Relaxed structures: C2/c NdNbO4(22-1) on Fd-3m Si(111)

1 cell of NdNbO4(22-1) on 4 of Si(111), with [1-10] along [1-21]; the film is strained by +0.6% and −2.6% in the plane and +2.3% along its normal. The learned potential PET-MAD placed the film on the substrate, for up to three pairs of terminations. DFT then relaxed up to 6 Å on each side of the interface, with the rest of the substrate held and the rest of the film rigid, and the same atoms of each slab alone.

The interface (4 H, 12 Nb, 12 Nd, 48 O and 64 Si atoms), relaxed in r2SCAN+rVV10:
140
Lattice="0 6.6516 0 -7.6806 0 0 0 0 60.48" pbc="T T F"
H -7.669 0.006 7.907
H -3.829 0.006 7.907
H -5.749 3.332 7.907
H -1.909 3.332 7.907
Si -7.672 0.004 9.401
Si -3.832 0.004 9.401
Si -5.752 3.33 9.401
Si -1.912 3.33 9.401
Si -5.753 1.111 10.157
Si -1.913 1.111 10.157
Si -7.673 4.437 10.157
Si -3.833 4.437 10.157
Si -5.751 1.112 12.506
Si -1.911 1.112 12.506
Si -7.671 4.438 12.506
Si -3.831 4.438 12.506
Si -7.671 2.22 13.286
Si -3.831 2.22 13.286
Si -5.751 5.546 13.286
Si -1.911 5.546 13.286
Si -3.84 2.217 15.632
Si 0 2.217 15.632
Si -5.76 5.543 15.632
Si -1.92 5.543 15.632
Si -3.84 0 16.416
Si 0 0 16.416
Si -5.76 3.326 16.416
Si -1.92 3.326 16.416
Si -3.84 0 18.768
Si 0 0 18.768
Si -5.76 3.326 18.768
Si -1.92 3.326 18.768
Si -5.76 1.109 19.552
Si -1.92 1.109 19.552
Si -3.84 4.434 19.552
Si 0 4.434 19.552
Si -5.76 1.109 21.904
Si -1.92 1.109 21.904
Si -3.84 4.434 21.904
Si 0 4.434 21.904
Si -3.84 2.217 22.688
Si 0 2.217 22.688
Si -5.76 5.543 22.688
Si -1.92 5.543 22.688
Si -3.84 2.217 25.039
Si 0 2.217 25.039
Si -5.76 5.543 25.039
Si -1.92 5.543 25.039
Si -3.84 0 25.823
Si 0 0 25.823
Si -5.76 3.326 25.823
Si -1.92 3.326 25.823
Si -3.837 6.623 28.145
Si -5.752 3.337 28.201
Si -1.896 3.333 28.193
Si -0.003 6.61 28.183
Si -5.755 1.089 28.877
Si -1.931 1.096 28.899
Si -3.811 4.435 28.999
Si -7.669 4.417 29.093
Si -5.69 1.081 31.185
Si -2.023 1.168 31.228
Si -3.83 4.461 31.367
Si -7.587 4.461 31.539
Si -7.668 2.081 31.942
Si -1.911 5.643 32.135
Si -3.921 2.254 32.161
Si -5.639 5.657 32.292
O -7.643 1.417 33.508
O -2.011 5.932 33.868
O -0.023 3.565 34.875
Nd -3.444 1.166 34.955
O -3.033 3.515 34.989
Nd -5.403 4.373 35.083
Nb -1.533 4.549 35.186
Nb -7.36 1.304 35.323
O -5.594 2.044 35.544
O -7.119 6.12 35.702
O -1.422 1.487 36.026
O -3.834 5.843 36.282
O -1.428 4.628 37.037
O -3.806 1.728 37.453
O -5.784 4.098 37.45
O -7.12 1.548 37.7
Nb -5.44 2.384 38.102
Nd -1.69 2.509 38.223
Nd -7.401 5.809 38.174
Nb -3.571 5.948 38.163
O -1.953 0.128 38.639
O -3.348 4.252 38.885
O -5.216 6.587 38.871
O -0.106 3.842 39.508
O -5.207 2.506 39.941
O -0.103 6.339 40.538
O -2.093 2.088 40.55
O -3.412 6.287 40.9
Nb -1.739 0.388 41.223
Nd -5.624 0.572 41.308
Nd -3.681 3.849 41.25
Nb -7.567 4.032 41.337
O -5.894 4.783 41.658
O -7.204 2.335 42.01
O -1.525 4.731 42.021
O -4.092 1.912 42.618
O -1.513 0.576 43.051
O -4.09 4.409 43.648
O -6.079 0.158 43.66
O -7.399 4.358 44.01
Nb -5.725 5.11 44.333
Nd -7.667 1.919 44.36
Nb -3.873 2.102 44.447
Nd -1.929 5.294 44.418
O -2.2 2.853 44.768
O -3.509 0.405 45.12
O -5.511 2.801 45.131
O -0.398 6.634 45.728
O -5.499 5.298 46.16
O -0.396 2.549 46.82
O -2.251 4.906 46.862
O -3.638 2.392 47.143
Nd -3.96 6.629 47.516
Nb -0.172 0.123 47.573
Nb -1.995 3.21 47.561
Nd -5.863 3.331 47.598
O -6.195 0.927 47.856
O -1.787 0.786 48.334
O -7.475 5.104 48.328
O -4.231 4.641 48.895
O -1.688 3.333 49.401
O -4.245 0.695 49.944
O -6.375 2.909 49.958
O -7.674 0.377 50.355
Nb -5.982 1.214 50.742
Nd -2.218 1.35 50.699
Nd -0.083 4.735 50.658
Nb -3.984 4.783 50.744
O -2.359 5.668 51.196
O -3.657 3.137 51.445
O -5.605 5.511 51.358
O -6.088 1.599 52.433

The strained slab of C2/c NdNbO4(22-1) alone (12 Nb, 12 Nd and 48 O atoms), relaxed in r2SCAN+rVV10:
72
Lattice="0 6.6516 0 -7.6806 0 0 0 0 33.6" pbc="T T F"
O -7.237 0.891 7.297
O -1.914 5.984 8.332
O -7.629 3.607 8.375
O -3.226 3.433 8.536
Nb -7.294 1.2 8.992
Nb -1.582 4.313 8.984
Nd -3.335 1.096 9.091
Nd -5.48 4.297 9.12
O -5.57 1.998 9.4
O -6.878 6.139 9.739
O -1.326 1.793 9.796
O -3.899 5.75 10.316
O -1.342 4.446 10.837
O -3.766 1.649 11.382
O -5.787 3.969 11.389
O -7.107 1.469 11.827
Nb -5.436 2.265 12.086
Nd -7.398 5.741 12.078
Nd -1.611 2.458 12.163
Nb -3.566 5.876 12.154
O -1.913 0.056 12.507
O -3.288 4.181 12.846
O -5.206 6.529 12.856
O -0.069 3.786 13.471
O -5.17 2.449 13.903
O -2.056 2.032 14.513
O -0.066 6.282 14.501
O -3.375 6.231 14.863
Nb -1.701 0.332 15.186
Nd -3.644 3.792 15.213
Nd -5.587 0.515 15.271
Nb -7.53 3.976 15.3
O -5.857 4.727 15.62
O -7.167 2.278 15.973
O -1.488 4.675 15.984
O -4.055 1.856 16.581
O -1.476 0.519 17.013
O -6.042 0.102 17.623
O -4.052 4.352 17.611
O -7.361 4.301 17.972
Nd -7.63 1.862 18.323
Nb -5.688 5.053 18.296
Nb -3.836 2.046 18.41
Nd -1.892 5.237 18.38
O -2.162 2.797 18.73
O -3.472 0.348 19.083
O -5.474 2.745 19.094
O -0.361 6.578 19.69
O -5.462 5.241 20.123
O -0.359 2.492 20.782
O -2.214 4.849 20.825
O -3.6 2.335 21.105
Nb -0.134 0.066 21.535
Nb -1.958 3.153 21.523
Nd -3.922 6.572 21.479
Nd -5.826 3.274 21.561
O -6.158 0.87 21.819
O -1.75 0.729 22.297
O -7.438 5.047 22.291
O -4.194 4.584 22.858
O -1.65 3.277 23.364
O -4.208 0.639 23.907
O -6.338 2.853 23.92
O -7.637 0.321 24.317
Nd -0.046 4.679 24.62
Nb -5.945 1.157 24.704
Nd -2.181 1.293 24.662
Nb -3.947 4.727 24.707
O -2.322 5.612 25.159
O -5.568 5.455 25.321
O -3.62 3.08 25.408
O -6.051 1.542 26.396
